Relaxed structures: Cmcm CaSO4(001) on P61 In2Se3(10-10)

6 cells of CaSO4(001) on 1 of In2Se3(10-10), with [100] along [1-210]; the film is strained by +4.2% and +3.7% in the plane and −1.4% along its normal. The learned potential PET-MAD placed the film on the substrate, for up to three pairs of terminations. DFT then relaxed up to 6 Å on each side of the interface, with the rest of the substrate held and the rest of the film rigid, and the same atoms of each slab alone.

The interface (36 Ca, 48 In, 144 O, 36 S and 72 Se atoms), relaxed in r2SCAN+rVV10:
336
Lattice="7.2031 0 0 0 19.3163 0 0 0 60.48" pbc="T T F"
Se 5.067 2.857 7.872
Se 2.423 6.289 8.147
Se 4.628 10.372 8.133
Se 2.018 13.69 8.273
Se 2.478 18.684 8.28
Se 5.296 15.627 8.432
In 2.98 3.968 8.801
In 4.662 0.604 8.873
In 4.364 12.811 8.852
In 2.749 16.016 8.968
Se 5.8 6.843 10.047
Se 1.232 9.594 10.23
Se 1.254 2.766 10.284
In 1.194 6.951 10.309
In 5.759 9.678 10.311
In 6.253 16.294 10.688
In 1.425 19.25 10.681
Se 6.122 12.696 10.805
Se 5.993 19.046 10.838
Se 1.54 16.506 11.252
Se 5.126 3.634 12.242
In 4.76 6.54 12.414
Se 2.163 12.815 12.418
In 2.555 3.28 12.527
In 2.267 10.158 12.532
Se 2.17 6.09 12.57
Se 4.711 9.368 12.735
In 4.662 13.394 12.738
Se 4.597 16.055 12.681
Se 2.922 0.422 12.756
Se 6.079 18.993 14.506
Se 6.271 6.388 14.629
Se 0.728 10.049 14.616
In 1.287 0.534 14.746
In 6.081 3.753 14.65
Se 1.41 15.774 14.672
In 1.052 12.889 14.822
Se 1.401 3.168 14.899
In 6.03 16.108 14.892
Se 5.689 13.268 15.07
Se 2.241 6.829 16.33
Se 4.87 9.607 16.513
Se 4.669 2.896 16.619
In 4.794 6.973 16.689
In 2.225 9.669 16.714
In 4.978 0.011 16.854
Se 2.534 12.555 16.949
In 2.409 16.631 16.879
Se 2.333 19.265 17.055
Se 4.962 16.488 17.238
Se 1.514 3.61 18.498
In 6.151 3.23 18.746
In 1.173 6.45 18.676
Se 5.802 12.826 18.669
In 5.916 10.192 18.822
Se 5.793 6.116 18.896
In 1.122 13.412 18.918
Se 0.932 16.046 18.939
Se 6.476 0.391 18.952
Se 1.124 9.335 19.062
Se 2.478 18.993 20.744
In 2.48 3.753 20.888
Se 2.67 6.388 20.867
Se 4.329 10.049 20.854
Se 5.012 15.774 20.91
In 4.889 0.534 20.984
Se 5.002 3.168 21.137
In 4.654 12.889 21.06
In 2.428 16.108 21.13
Se 2.088 13.268 21.308
Se 5.843 6.829 22.568
Se 1.269 9.607 22.751
Se 1.067 2.896 22.857
In 1.193 6.973 22.927
In 5.827 9.669 22.952
In 1.377 0.011 23.092
In 6.01 16.631 23.117
Se 6.136 12.555 23.187
Se 5.934 19.265 23.293
Se 1.36 16.488 23.476
Se 5.115 3.61 24.736
In 4.775 6.45 24.914
Se 2.201 12.826 24.907
In 2.55 3.23 24.984
Se 2.191 6.116 25.134
In 2.314 10.192 25.06
Se 2.874 0.391 25.19
In 4.723 13.412 25.156
Se 4.534 16.046 25.177
Se 4.726 9.335 25.3
Se 6.058 19.009 26.946
In 6.084 3.737 27.127
Se 6.251 6.389 27.128
Se 0.739 10.037 27.096
Se 1.393 15.782 27.105
In 1.276 0.521 27.221
In 1.026 12.945 27.253
Se 1.41 3.165 27.375
In 6.026 16.141 27.353
Se 5.671 13.236 27.544
Se 2.211 6.889 28.781
Se 4.9 9.612 28.97
Se 4.735 2.945 29.149
In 4.752 6.967 29.161
In 2.276 9.811 29.164
In 2.388 16.602 29.345
In 4.924 19.234 29.294
Se 2.483 12.613 29.407
Se 2.305 19.245 29.52
Se 4.941 16.414 29.674
In 1.083 6.059 30.939
In 6.498 2.682 31.034
In 6.068 10.355 31.138
In 0.85 13.565 31.145
Se 1.671 3.548 31.224
Se 6.324 0.16 31.405
Se 5.734 6.119 31.359
Se 5.61 12.841 31.367
Se 1.024 16.061 31.433
Se 1.182 9.314 31.467
O 5.422 2.961 33.035
O 5.293 9.422 33.02
O 1.736 12.654 33.035
O 1.838 6.2 33.053
O 5.349 15.835 33.107
O 1.886 19.081 33.083
S 1.832 0.677 34.224
Ca 5.369 0.658 34.193
O 0.629 1.556 34.211
Ca 1.859 3.849 34.205
S 5.446 3.864 34.227
O 6.658 4.71 34.238
O 4.258 4.753 34.225
Ca 5.333 7.108 34.214
Ca 1.814 10.392 34.235
Ca 5.281 13.74 34.237
S 5.39 16.753 34.248
Ca 1.834 16.965 34.194
O 4.23 17.69 34.24
O 3.022 1.579 34.264
S 1.758 7.085 34.259
O 0.497 7.849 34.291
O 2.899 8.032 34.253
S 5.36 10.282 34.267
O 6.615 11.047 34.289
O 4.205 11.199 34.288
S 1.722 13.525 34.271
O 0.482 14.308 34.327
O 2.886 14.428 34.268
O 6.618 17.583 34.295
O 5.413 2.949 35.39
O 1.855 6.148 35.399
O 5.296 9.306 35.377
O 1.809 12.551 35.389
O 1.809 19.126 35.444
O 5.318 15.875 35.463
O 5.389 0.354 36.493
O 1.783 3.573 36.496
O 5.372 6.785 36.49
O 1.769 10.009 36.492
O 5.369 13.229 36.489
O 1.777 16.46 36.485
O 0.586 1.792 37.669
O 2.988 1.801 37.676
Ca 5.388 2.572 37.67
S 1.784 2.658 37.668
O 4.183 5.007 37.671
O 6.583 5.018 37.666
Ca 1.777 5.791 37.682
S 5.379 5.875 37.668
O 0.578 8.23 37.667
O 2.978 8.237 37.665
Ca 5.377 9.027 37.685
S 1.776 9.098 37.668
O 6.568 11.45 37.658
O 4.17 11.454 37.667
Ca 1.769 12.269 37.685
S 5.371 12.322 37.664
O 0.585 14.672 37.655
O 2.98 14.679 37.658
S 1.781 15.548 37.656
Ca 5.387 15.494 37.681
O 4.176 17.898 37.668
O 6.576 17.888 37.677
Ca 1.775 18.697 37.67
S 5.379 18.756 37.666
O 5.377 0.346 38.845
O 1.776 3.566 38.845
O 5.377 6.785 38.845
O 1.776 10.005 38.845
O 5.377 13.224 38.845
O 1.776 16.444 38.845
O 5.396 2.985 39.95
O 1.794 6.204 39.95
O 5.396 9.424 39.95
O 1.794 12.643 39.95
O 5.396 15.862 39.95
O 1.794 19.082 39.95
S 1.805 0.686 41.116
Ca 5.409 0.742 41.115
O 0.615 1.559 41.115
O 3 1.557 41.116
S 5.407 3.905 41.116
Ca 1.808 3.961 41.115
O 4.217 4.778 41.115
O 6.602 4.777 41.116
S 1.805 7.124 41.116
Ca 5.409 7.181 41.115
O 0.615 7.997 41.115
O 3 7.996 41.116
S 5.407 10.344 41.116
Ca 1.808 10.4 41.115
O 4.217 11.217 41.115
O 6.602 11.215 41.116
S 1.805 13.563 41.116
Ca 5.409 13.619 41.115
O 0.615 14.436 41.115
O 3 14.435 41.116
Ca 1.808 16.839 41.115
S 5.407 16.783 41.116
O 4.217 17.655 41.115
O 6.602 17.654 41.116
O 5.396 2.985 42.282
O 1.795 6.205 42.282
O 5.396 9.424 42.282
O 1.795 12.643 42.282
O 5.396 15.863 42.282
O 1.795 19.082 42.282
O 5.376 0.343 43.383
O 1.775 3.562 43.383
O 5.376 6.782 43.383
O 1.775 10.001 43.383
O 5.376 13.22 43.383
O 1.775 16.44 43.383
O 0.572 1.767 44.554
O 2.959 1.773 44.552
S 1.765 2.643 44.551
Ca 5.363 2.584 44.552
O 4.174 4.986 44.554
O 6.561 4.992 44.552
Ca 1.762 5.803 44.552
S 5.367 5.863 44.551
O 0.572 8.206 44.554
O 2.959 8.212 44.552
Ca 5.363 9.022 44.552
S 1.765 9.082 44.551
O 4.174 11.425 44.554
O 6.561 11.431 44.552
Ca 1.762 12.242 44.552
S 5.367 12.302 44.551
O 0.572 14.645 44.554
O 2.959 14.65 44.552
S 1.765 15.521 44.551
Ca 5.363 15.461 44.552
O 4.174 17.864 44.554
O 6.561 17.87 44.552
Ca 1.762 18.681 44.552
S 5.367 18.74 44.551
O 5.377 0.346 45.716
O 1.776 3.566 45.716
O 5.377 6.785 45.716
O 1.776 10.005 45.716
O 5.377 13.224 45.716
O 1.776 16.444 45.716
O 5.396 2.985 46.821
O 1.794 6.204 46.821
O 5.396 9.424 46.821
O 1.794 12.643 46.821
O 5.396 15.862 46.821
O 1.794 19.082 46.821
S 1.792 0.677 47.994
Ca 5.394 0.73 47.996
O 0.591 1.538 47.99
O 2.991 1.541 47.991
Ca 1.792 3.95 47.996
S 5.393 3.897 47.994
O 4.193 4.757 47.99
O 6.593 4.76 47.991
S 1.792 7.116 47.994
Ca 5.394 7.169 47.996
O 0.591 7.977 47.99
O 2.991 7.98 47.991
S 5.393 10.335 47.994
Ca 1.792 10.389 47.996
O 4.193 11.196 47.99
O 6.593 11.199 47.991
S 1.792 13.555 47.994
Ca 5.394 13.608 47.996
O 0.591 14.416 47.99
O 2.991 14.418 47.991
Ca 1.792 16.827 47.996
S 5.393 16.774 47.994
O 4.193 17.635 47.99
O 6.593 17.638 47.991
O 5.395 2.994 49.176
O 1.793 6.213 49.176
O 5.395 9.432 49.176
O 1.793 12.652 49.176
O 5.395 15.871 49.176
O 1.793 19.091 49.176
O 5.385 0.365 50.253
O 1.783 3.585 50.253
O 5.385 6.804 50.253
O 1.783 10.023 50.253
O 5.385 13.243 50.253
O 1.783 16.462 50.253
Ca 5.387 2.576 51.411
Ca 1.786 5.796 51.411
Ca 5.387 9.015 51.411
Ca 1.786 12.235 51.411
Ca 5.387 15.454 51.411
Ca 1.786 18.673 51.411
O 0.595 1.861 51.523
O 2.987 1.871 51.52
S 1.788 2.752 51.501
O 4.196 5.081 51.523
O 6.589 5.091 51.52
S 5.389 5.972 51.501
O 0.595 8.3 51.523
O 2.987 8.31 51.52
S 1.788 9.191 51.501
O 4.196 11.52 51.523
O 6.589 11.53 51.52
S 5.389 12.41 51.501
O 0.595 14.739 51.523
O 2.987 14.749 51.52
S 1.788 15.63 51.501
O 4.196 17.958 51.523
O 6.589 17.968 51.52
S 5.389 18.849 51.501
O 5.387 0.489 52.615
O 1.785 3.709 52.615
O 5.387 6.928 52.615
O 1.785 10.148 52.615
O 5.387 13.367 52.615
O 1.785 16.586 52.615

The strained slab of Cmcm CaSO4(001) alone (36 Ca, 144 O and 36 S atoms), relaxed in r2SCAN+rVV10:
216
Lattice="7.2031 0 0 0 19.3163 0 0 0 33.6" pbc="T T F"
O 5.341 2.811 7.018
O 1.842 6.031 7.018
O 5.336 9.247 7.017
O 1.845 12.472 7.018
O 5.337 15.692 7.018
O 1.841 18.914 7.019
S 1.737 0.552 8.129
O 0.471 1.317 8.111
O 2.858 1.541 8.103
S 5.446 3.767 8.127
O 6.711 4.532 8.105
O 4.324 4.755 8.102
S 1.731 6.985 8.128
O 0.461 7.741 8.109
O 2.848 7.981 8.102
S 5.45 10.203 8.126
O 6.722 10.957 8.104
O 4.336 11.2 8.1
S 1.732 13.426 8.129
O 0.46 14.181 8.109
O 2.846 14.425 8.103
S 5.444 16.647 8.127
O 6.71 17.412 8.106
O 4.323 17.637 8.102
Ca 5.289 0.736 8.225
Ca 1.893 3.955 8.225
Ca 5.282 7.171 8.224
Ca 1.902 10.396 8.226
Ca 5.279 13.616 8.225
Ca 1.895 16.839 8.227
O 5.35 2.944 9.378
O 1.832 6.162 9.379
O 5.348 9.383 9.378
O 1.835 12.604 9.379
O 5.349 15.825 9.379
O 1.831 19.044 9.38
O 5.377 0.325 10.46
O 1.782 3.544 10.46
O 5.374 6.763 10.46
O 1.782 9.984 10.46
O 5.376 13.204 10.46
O 1.781 16.424 10.46
O 0.589 1.772 11.641
O 2.988 1.781 11.644
S 1.786 2.64 11.641
Ca 5.393 2.586 11.639
O 4.168 5.002 11.644
O 6.567 4.99 11.641
Ca 1.763 5.805 11.639
S 5.371 5.859 11.641
O 0.589 8.211 11.639
O 2.989 8.221 11.644
Ca 5.394 9.024 11.638
S 1.787 9.079 11.64
O 4.168 11.442 11.643
O 6.567 11.429 11.639
Ca 1.763 12.244 11.639
S 5.371 12.299 11.64
O 0.589 14.649 11.641
O 2.988 14.66 11.643
S 1.786 15.518 11.64
Ca 5.393 15.463 11.639
O 4.169 17.88 11.644
O 6.567 17.867 11.641
Ca 1.764 18.683 11.639
S 5.372 18.736 11.641
O 5.38 0.332 12.814
O 1.778 3.552 12.814
O 5.38 6.771 12.814
O 1.778 9.99 12.814
O 5.38 13.21 12.814
O 1.778 16.429 12.814
O 5.398 2.97 13.919
O 1.797 6.19 13.919
O 5.398 9.409 13.919
O 1.797 12.629 13.919
O 5.398 15.848 13.919
O 1.797 19.067 13.919
S 1.808 0.671 15.084
Ca 5.412 0.728 15.083
O 0.618 1.544 15.084
O 3.003 1.543 15.084
Ca 1.81 3.947 15.083
S 5.409 3.891 15.084
O 4.219 4.764 15.084
O 6.605 4.762 15.084
S 1.808 7.11 15.084
Ca 5.412 7.166 15.083
O 0.618 7.983 15.084
O 3.003 7.982 15.084
S 5.409 10.33 15.084
Ca 1.81 10.386 15.083
O 4.219 11.202 15.084
O 6.605 11.201 15.084
S 1.808 13.549 15.084
Ca 5.412 13.605 15.083
O 0.618 14.422 15.084
O 3.003 14.421 15.084
Ca 1.81 16.825 15.083
S 5.409 16.768 15.084
O 4.219 17.641 15.084
O 6.605 17.64 15.084
O 5.399 2.971 16.25
O 1.797 6.19 16.25
O 5.399 9.41 16.25
O 1.797 12.629 16.25
O 5.399 15.848 16.25
O 1.797 19.068 16.25
O 5.379 0.328 17.352
O 1.777 3.548 17.352
O 5.379 6.767 17.352
O 1.777 9.987 17.352
O 5.379 13.206 17.352
O 1.777 16.425 17.352
O 0.575 1.753 18.522
O 2.962 1.758 18.521
S 1.768 2.629 18.52
Ca 5.366 2.569 18.52
O 4.177 4.972 18.522
O 6.563 4.978 18.521
Ca 1.764 5.789 18.52
S 5.369 5.848 18.52
O 0.575 8.191 18.522
O 2.962 8.197 18.521
Ca 5.366 9.008 18.52
S 1.768 9.068 18.52
O 4.177 11.411 18.522
O 6.563 11.417 18.521
Ca 1.764 12.227 18.52
S 5.369 12.287 18.52
O 0.575 14.63 18.522
O 2.962 14.636 18.521
Ca 5.366 15.447 18.52
S 1.768 15.507 18.52
O 4.177 17.85 18.522
O 6.563 17.855 18.521
Ca 1.764 18.666 18.52
S 5.369 18.726 18.52
O 5.38 0.332 19.685
O 1.778 3.552 19.685
O 5.38 6.771 19.685
O 1.778 9.99 19.685
O 5.38 13.21 19.685
O 1.778 16.429 19.685
O 5.398 2.97 20.789
O 1.797 6.19 20.789
O 5.398 9.409 20.789
O 1.797 12.629 20.789
O 5.398 15.848 20.789
O 1.797 19.067 20.789
S 1.794 0.663 21.962
Ca 5.396 0.716 21.964
O 0.594 1.524 21.958
O 2.994 1.526 21.959
Ca 1.795 3.936 21.964
S 5.396 3.882 21.962
O 4.195 4.743 21.958
O 6.595 4.746 21.959
S 1.794 7.102 21.962
Ca 5.396 7.155 21.964
O 0.594 7.962 21.958
O 2.994 7.965 21.959
S 5.396 10.321 21.962
Ca 1.795 10.374 21.964
O 4.195 11.182 21.958
O 6.595 11.185 21.959
S 1.794 13.541 21.962
Ca 5.396 13.594 21.964
O 0.594 14.401 21.958
O 2.994 14.404 21.959
Ca 1.795 16.813 21.964
S 5.396 16.76 21.962
O 4.195 17.621 21.958
O 6.595 17.623 21.959
O 5.398 2.979 23.144
O 1.796 6.199 23.144
O 5.398 9.418 23.144
O 1.796 12.637 23.144
O 5.398 15.857 23.144
O 1.796 19.076 23.144
O 5.388 0.351 24.222
O 1.786 3.57 24.222
O 5.388 6.79 24.222
O 1.786 10.009 24.222
O 5.388 13.228 24.222
O 1.786 16.448 24.222
Ca 5.39 2.562 25.379
Ca 1.788 5.782 25.379
Ca 5.39 9.001 25.379
Ca 1.788 12.22 25.379
Ca 5.39 15.44 25.379
Ca 1.788 18.659 25.379
O 0.598 1.847 25.491
O 2.99 1.857 25.489
S 1.79 2.738 25.469
O 4.199 5.066 25.491
O 6.591 5.077 25.489
S 5.392 5.957 25.469
O 0.598 8.286 25.491
O 2.99 8.296 25.489
S 1.79 9.177 25.469
O 4.199 11.505 25.491
O 6.591 11.515 25.489
S 5.392 12.396 25.469
O 0.598 14.725 25.491
O 2.99 14.735 25.489
S 1.79 15.616 25.469
O 4.199 17.944 25.491
O 6.591 17.954 25.489
S 5.392 18.835 25.469
O 5.389 0.475 26.583
O 1.788 3.694 26.583
O 5.389 6.914 26.583
O 1.788 10.133 26.583
O 5.389 13.353 26.583
O 1.788 16.572 26.583

The interface (36 Ca, 48 In, 144 O, 36 S and 72 Se atoms), relaxed in r2SCAN+rVV10:
336
Lattice="7.2031 0 0 0 19.3163 0 0 0 60.48" pbc="T T F"
Se 1.992 7.139 6.903
Se 1.872 12.246 7.055
Se 4.863 9.611 7.226
In 4.394 7.189 7.777
In 2.194 9.88 7.775
Se 1.607 3.582 9.002
Se 5.685 5.518 9.062
Se 6.052 0.214 9.162
In 0.967 6.34 9.237
Se 5.806 12.927 9.226
In 1.224 13.556 9.219
Se 1.3 16.096 9.158
In 5.927 10.398 9.522
In 6.468 2.644 9.559
Se 0.909 9.1 9.885
Se 2.375 19.102 11.194
Se 2.63 6.308 11.31
In 4.848 0.385 11.439
In 2.626 3.654 11.418
Se 4.257 10.029 11.399
Se 4.916 15.878 11.402
In 2.253 16.042 11.519
In 4.637 13.115 11.582
Se 2.059 13.185 11.69
Se 5.124 3.087 11.768
Se 5.843 6.829 13.037
Se 1.269 9.607 13.22
Se 1.067 2.896 13.326
In 1.193 6.973 13.395
In 5.827 9.669 13.421
In 1.377 0.011 13.561
In 6.01 16.631 13.586
Se 6.136 12.555 13.656
Se 5.934 19.265 13.762
Se 1.36 16.488 13.945
Se 5.115 3.61 15.205
In 4.775 6.45 15.383
Se 2.201 12.826 15.376
In 2.55 3.23 15.453
In 2.314 10.192 15.529
Se 2.191 6.116 15.603
In 4.723 13.412 15.625
Se 4.534 16.046 15.646
Se 2.874 0.391 15.659
Se 4.726 9.335 15.768
Se 6.079 18.993 17.451
In 6.081 3.753 17.595
Se 6.271 6.388 17.573
Se 0.728 10.049 17.561
Se 1.41 15.774 17.617
In 1.287 0.534 17.691
Se 1.401 3.168 17.844
In 1.052 12.889 17.767
In 6.03 16.108 17.837
Se 5.689 13.268 18.015
Se 2.241 6.829 19.275
Se 4.87 9.607 19.458
Se 4.669 2.896 19.564
In 4.794 6.973 19.633
In 2.225 9.669 19.659
In 4.978 0.011 19.799
In 2.409 16.631 19.824
Se 2.534 12.555 19.894
Se 2.333 19.265 20
Se 4.962 16.488 20.183
Se 1.514 3.61 21.443
In 1.173 6.45 21.621
Se 5.802 12.826 21.614
In 6.151 3.23 21.691
Se 5.793 6.116 21.841
In 5.916 10.192 21.767
Se 6.476 0.391 21.897
In 1.122 13.412 21.863
Se 0.932 16.046 21.884
Se 1.124 9.335 22.006
Se 2.478 18.993 23.689
In 2.48 3.753 23.833
Se 2.67 6.388 23.812
Se 4.329 10.049 23.799
In 4.889 0.534 23.929
Se 5.012 15.774 23.855
In 4.654 12.889 24.005
Se 5.002 3.168 24.082
In 2.428 16.108 24.075
Se 2.088 13.268 24.253
Se 5.843 6.829 25.513
Se 1.269 9.607 25.696
Se 1.067 2.896 25.802
In 1.193 6.973 25.872
In 5.827 9.669 25.897
In 1.377 0.011 26.037
Se 6.136 12.555 26.132
In 6.01 16.631 26.062
Se 5.934 19.265 26.238
Se 1.36 16.488 26.421
Se 2.053 12.75 27.592
Se 5.106 3.583 27.777
In 2.523 3.446 27.927
In 4.904 6.477 27.93
In 2.329 10.081 28.033
In 4.543 13.285 27.997
Se 2.856 0.386 28.134
Se 2.252 6.226 28.085
Se 4.56 15.951 28.142
Se 4.807 9.454 28.25
In 1.103 0.705 29.947
In 0.815 12.447 29.888
Se 6.105 18.741 29.874
In 5.999 4.069 30.186
Se 1.462 15.195 30.238
Se 1.322 3.242 30.307
Se 5.952 6.593 30.25
In 6.087 15.698 30.254
Se 1.348 10.051 30.419
Se 5.525 13.012 30.398
In 4.844 0.462 31.845
In 2.638 16.549 32.014
Se 4.797 2.961 32.196
Se 2.288 19.109 32.203
Se 5.111 16.396 32.529
O 5.439 0.272 34.003
O 1.738 3.509 34.022
O 5.352 6.701 34.023
O 1.745 9.865 34.021
O 5.4 13.039 34.011
O 1.694 16.368 34
O 0.592 1.653 35.14
O 2.981 1.704 35.146
S 1.772 2.572 35.144
Ca 5.401 2.566 35.128
O 0.57 8.018 35.123
O 2.96 8.044 35.128
S 1.756 8.913 35.138
O 6.525 11.184 35.145
O 4.132 11.262 35.133
S 5.354 12.108 35.142
O 0.648 14.452 35.094
O 3.037 14.616 35.08
O 4.149 4.902 35.182
O 6.541 4.878 35.153
Ca 1.751 5.617 35.182
S 5.351 5.776 35.157
Ca 5.366 8.791 35.183
Ca 1.722 11.892 35.218
Ca 5.449 15.132 35.183
S 1.79 15.392 35.151
O 6.477 17.751 35.229
O 4.058 17.926 35.176
Ca 1.693 18.692 35.196
S 5.325 18.677 35.196
O 5.373 0.291 36.349
O 1.724 16.258 36.344
O 1.746 3.413 36.383
O 5.375 6.636 36.386
O 1.744 9.76 36.38
O 5.38 12.966 36.373
O 5.36 2.81 37.443
O 1.754 6.009 37.443
O 5.35 9.216 37.441
O 1.758 12.407 37.437
O 5.357 15.617 37.437
O 1.748 18.878 37.45
S 1.749 0.472 38.628
Ca 5.348 0.564 38.625
O 0.548 1.331 38.632
O 2.948 1.334 38.629
S 5.357 3.701 38.63
Ca 1.756 3.762 38.626
O 4.156 4.565 38.647
S 1.751 6.909 38.625
Ca 5.353 6.96 38.629
O 0.551 7.773 38.636
O 2.949 7.776 38.635
Ca 1.755 10.147 38.63
S 5.355 10.12 38.619
O 4.156 10.987 38.626
O 6.557 10.983 38.624
S 1.749 13.325 38.61
Ca 5.346 13.371 38.626
O 0.545 14.184 38.597
O 2.945 14.197 38.6
S 5.358 16.541 38.605
Ca 1.757 16.627 38.626
O 4.158 17.407 38.591
O 6.559 17.404 38.596
O 6.556 4.566 38.651
O 5.354 2.773 39.796
O 1.753 5.993 39.796
O 5.354 9.212 39.796
O 1.753 12.432 39.796
O 5.354 15.651 39.796
O 1.753 18.87 39.796
O 5.336 0.135 40.901
O 1.735 3.355 40.901
O 5.336 6.574 40.901
O 1.735 9.793 40.901
O 5.336 13.013 40.901
O 1.735 16.232 40.901
O 0.528 1.563 42.066
O 2.914 1.561 42.066
S 1.724 2.434 42.067
Ca 5.323 2.378 42.065
O 4.13 4.782 42.066
O 6.515 4.781 42.066
Ca 1.721 5.598 42.065
S 5.325 5.654 42.067
O 0.528 8.002 42.066
O 2.914 8 42.066
Ca 5.323 8.817 42.065
S 1.724 8.873 42.067
O 4.13 11.221 42.066
O 6.515 11.22 42.066
Ca 1.721 12.036 42.065
S 5.325 12.092 42.067
O 0.528 14.44 42.066
O 2.914 14.439 42.066
S 1.724 15.312 42.067
Ca 5.323 15.256 42.065
O 4.13 17.66 42.066
O 6.515 17.658 42.066
Ca 1.721 18.475 42.065
S 5.325 18.531 42.067
O 5.335 0.135 43.233
O 1.734 3.354 43.233
O 5.335 6.574 43.233
O 1.734 9.793 43.233
O 5.335 13.012 43.233
O 1.734 16.232 43.233
O 5.356 2.777 44.334
O 1.754 5.997 44.334
O 5.356 9.216 44.334
O 1.754 12.435 44.334
O 5.356 15.655 44.334
O 1.754 18.874 44.334
S 1.764 0.477 45.502
Ca 5.369 0.536 45.502
O 0.57 1.347 45.503
O 2.956 1.353 45.504
S 5.365 3.696 45.502
Ca 1.767 3.756 45.502
O 4.171 4.567 45.503
O 6.558 4.572 45.504
S 1.764 6.915 45.502
Ca 5.369 6.975 45.502
O 0.57 7.786 45.503
O 2.956 7.792 45.504
S 5.365 10.135 45.502
Ca 1.767 10.195 45.502
O 4.171 11.005 45.503
O 6.558 11.011 45.504
S 1.764 13.354 45.502
Ca 5.369 13.414 45.502
O 0.57 14.225 45.503
O 2.956 14.231 45.504
Ca 1.767 16.633 45.502
S 5.365 16.574 45.502
O 4.171 17.444 45.503
O 6.558 17.45 45.504
O 5.354 2.773 46.667
O 1.753 5.993 46.667
O 5.354 9.212 46.667
O 1.753 12.432 46.667
O 5.354 15.651 46.667
O 1.753 18.87 46.667
O 5.336 0.135 47.772
O 1.735 3.355 47.772
O 5.336 6.574 47.772
O 1.735 9.793 47.772
O 5.336 13.013 47.772
O 1.735 16.232 47.772
O 0.538 1.579 48.942
O 2.938 1.582 48.94
S 1.737 2.443 48.944
Ca 5.338 2.39 48.946
O 4.139 4.799 48.942
O 6.539 4.801 48.94
Ca 1.737 5.609 48.946
S 5.338 5.662 48.944
O 0.538 8.018 48.942
O 2.938 8.021 48.94
Ca 5.338 8.828 48.946
S 1.737 8.882 48.944
O 4.139 11.237 48.942
O 6.539 11.24 48.94
Ca 1.737 12.048 48.946
S 5.338 12.101 48.944
O 0.538 14.457 48.942
O 2.938 14.46 48.94
S 1.737 15.32 48.944
Ca 5.338 15.267 48.946
O 4.139 17.676 48.942
O 6.539 17.679 48.94
Ca 1.737 18.486 48.946
S 5.338 18.54 48.944
O 5.337 0.126 50.127
O 1.735 3.346 50.127
O 5.337 6.565 50.127
O 1.735 9.784 50.127
O 5.337 13.004 50.127
O 1.735 16.223 50.127
O 5.347 2.755 51.204
O 1.745 5.974 51.204
O 5.347 9.194 51.204
O 1.745 12.413 51.204
O 5.347 15.632 51.204
O 1.745 18.852 51.204
Ca 5.345 0.544 52.361
Ca 1.743 3.763 52.361
Ca 5.345 6.982 52.361
Ca 1.743 10.202 52.361
Ca 5.345 13.421 52.361
Ca 1.743 16.64 52.361
S 1.741 0.368 52.452
O 0.542 1.248 52.471
O 2.934 1.259 52.473
S 5.343 3.587 52.452
O 4.143 4.468 52.471
O 6.535 4.478 52.473
S 1.741 6.806 52.452
O 0.542 7.687 52.471
O 2.934 7.697 52.473
S 5.343 10.026 52.452
O 4.143 10.907 52.471
O 6.535 10.917 52.473
S 1.741 13.245 52.452
O 0.542 14.126 52.471
O 2.934 14.136 52.473
S 5.343 16.465 52.452
O 4.143 17.345 52.471
O 6.535 17.356 52.473
O 5.345 2.631 53.565
O 1.744 5.85 53.565
O 5.345 9.069 53.565
O 1.744 12.289 53.565
O 5.345 15.508 53.565
O 1.744 18.728 53.565
